Relaxed surfaces of Cs3AuGe4 (Pmmn)

Miller indices refer to the conventional cell with roughly a = 7.2 Å, b = 13.0 Å, c = 6.1 Å. A slab's termination, or an adsorbate's site, needn't be the most stable one. Unless it was free, the lattice is the bulk crystal's, which may come from another functional.

A (010) slab (2 Au, 6 Cs and 8 Ge atoms), relaxed in r2SCAN+rVV10 with the first 4 atoms held:
16
Lattice="6.129 0 0 0 7.1746 0 0 0 29.7543" pbc="T T F"
Ge 5.129 5.381 13.017
Cs 4.012 1.794 14.651
Cs 2.117 5.381 15.104
Ge 1 1.794 16.737
Cs 2.248 5.381 8.417
Ge 5.159 5.381 10.298
Cs 0.325 1.794 11.423
Ge 3.496 4.011 11.633
Ge 3.496 6.751 11.633
Au 1.249 5.381 11.684
Ge 2.633 0.424 18.122
Au 4.88 1.794 18.07
Ge 2.633 3.163 18.122
Cs 5.804 5.381 18.331
Ge 0.97 1.794 19.456
Cs 3.881 1.794 21.337

A (010) slab (2 Au, 6 Cs and 8 Ge atoms), relaxed in r2SCAN+rVV10:
16
Lattice="6.129 0 0 0 7.1746 0 0 0 28.8486" pbc="T T F"
Cs 3.559 1.794 8.508
Ge 5.244 5.381 9.8
Au 1.339 5.381 11.102
Ge 3.605 4.051 11.235
Ge 3.605 6.711 11.235
Cs 0.491 1.794 11.614
Ge 5.275 5.381 12.582
Cs 3.901 1.794 14.263
Cs 2.228 5.381 14.586
Ge 0.854 1.794 16.267
Cs 5.638 5.381 17.235
Ge 2.524 0.463 17.614
Ge 2.524 3.124 17.614
Au 4.79 1.794 17.746
Ge 0.885 1.794 19.048
Cs 2.57 5.381 20.34

A (110) slab (4 Au, 12 Cs and 16 Ge atoms), relaxed in r2SCAN+rVV10:
32
Lattice="6.129 0 0 0 14.7797 0 0 0 28.9251" pbc="T T F"
Cs 5.895 9.265 8.319
Cs 2.128 6.108 9.642
Cs 4.197 13.921 9.65
Ge 2.762 10.04 10.045
Ge 3.439 2.692 10.166
Ge 1.128 11.901 10.603
Ge 5.081 4.519 10.766
Au 5.01 10.706 11.277
Au 1.177 3.281 11.362
Ge 1.116 9.476 11.894
Ge 5.061 2.123 12.036
Ge 2.76 11.323 12.437
Ge 3.411 3.962 12.591
Cs 2.096 0.301 12.972
Cs 4.102 7.657 13.035
Cs 5.757 12.514 14.428
Cs 0.372 4.9 14.497
Cs 2.027 9.757 15.89
Cs 4.033 2.334 15.953
Ge 2.718 13.453 16.334
Ge 3.369 6.091 16.488
Ge 1.068 0.511 16.889
Ge 5.013 7.938 17.031
Au 1.119 6.709 17.648
Au 4.952 14.133 17.564
Ge 1.048 12.895 18.159
Ge 5.001 5.513 18.322
Ge 2.69 14.722 18.76
Ge 3.367 7.374 18.88
Cs 1.932 3.493 19.276
Cs 4.001 11.307 19.283
Cs 0.235 8.149 20.607

A (120) slab (6 Au, 18 Cs and 24 Ge atoms), relaxed in r2SCAN+rVV10 with the first 28 atoms held:
48
Lattice="6.129 0 0 0 19.3097 0 0 0 33.5201" pbc="T T F"
Cs 2.117 0.835 12.991
Au 4.907 5.511 13.159
Cs 0.425 15.166 13.159
Cs 2.117 10.187 13.328
Ge 2.656 6.514 14.063
Ge 1 4.594 14.177
Ge 5.129 18.748 14.542
Ge 3.473 16.828 14.656
Cs 4.012 13.156 15.392
Cs 5.704 8.177 15.56
Au 1.222 17.832 15.56
Cs 4.012 3.198 15.728
Ge 3.473 18.835 16.463
Ge 5.129 16.915 16.578
Ge 1 11.759 16.942
Ge 2.656 9.839 17.057
Cs 2.117 6.167 17.792
Cs 0.425 1.188 17.96
Au 4.907 10.842 17.96
Cs 2.117 15.518 18.129
Ge 2.656 11.846 18.864
Ge 1 9.926 18.979
Ge 5.129 4.77 19.343
Ge 3.473 2.85 19.457
Cs 4.012 18.487 20.193
Au 1.222 3.853 20.361
Cs 5.704 13.508 20.361
Cs 4.012 8.529 20.529
Cs 2.311 14.806 8.414
Cs 0.481 9.669 8.871
Ge 5.229 13.274 9.63
Ge 3.575 11.364 9.783
Cs 3.923 7.372 10.535
Au 1.323 12.44 10.703
Ge 3.572 13.461 11.546
Ge 5.184 11.539 11.74
Ge 0.997 6.42 12.149
Ge 2.63 4.476 12.241
Ge 3.499 4.889 21.279
Ge 5.132 2.944 21.371
Ge 0.945 17.135 21.78
Ge 2.557 15.213 21.974
Au 4.806 16.234 22.817
Cs 2.206 1.992 22.985
Ge 2.554 17.31 23.737
Ge 0.9 15.4 23.89
Cs 5.648 19.005 24.649
Cs 3.818 13.868 25.106

A (100) slab (4 Au, 12 Cs and 16 Ge atoms), relaxed in r2SCAN+rVV10:
32
Lattice="6.129 0 0 0 12.9215 0 0 0 29.8428" pbc="T T F"
Ge 3.584 9.691 8.388
Cs 2.201 0.003 9.236
Cs 2.201 6.457 9.236
Cs 5.704 3.23 9.661
Ge 5.185 8.334 9.796
Au 1.294 9.691 9.815
Ge 5.185 11.048 9.796
Ge 3.527 9.691 11.142
Ge 2.606 3.23 11.561
Ge 0.978 1.852 12.935
Au 4.869 3.23 12.947
Ge 0.978 4.608 12.935
Cs 3.997 6.711 13.166
Cs 3.997 12.672 13.166
Cs 0.448 9.691 13.277
Ge 2.623 3.23 14.271
Ge 3.506 9.691 15.572
Cs 5.681 3.23 16.565
Cs 2.132 0.25 16.677
Cs 2.132 6.211 16.677
Ge 5.151 8.313 16.908
Au 1.26 9.691 16.895
Ge 5.151 11.069 16.908
Ge 3.523 9.691 18.282
Ge 2.602 3.23 18.7
Ge 0.944 1.873 20.047
Au 4.835 3.23 20.028
Ge 0.944 4.588 20.047
Cs 0.425 9.691 20.182
Cs 3.928 6.464 20.607
Cs 3.928 12.918 20.607
Ge 2.545 3.23 21.455
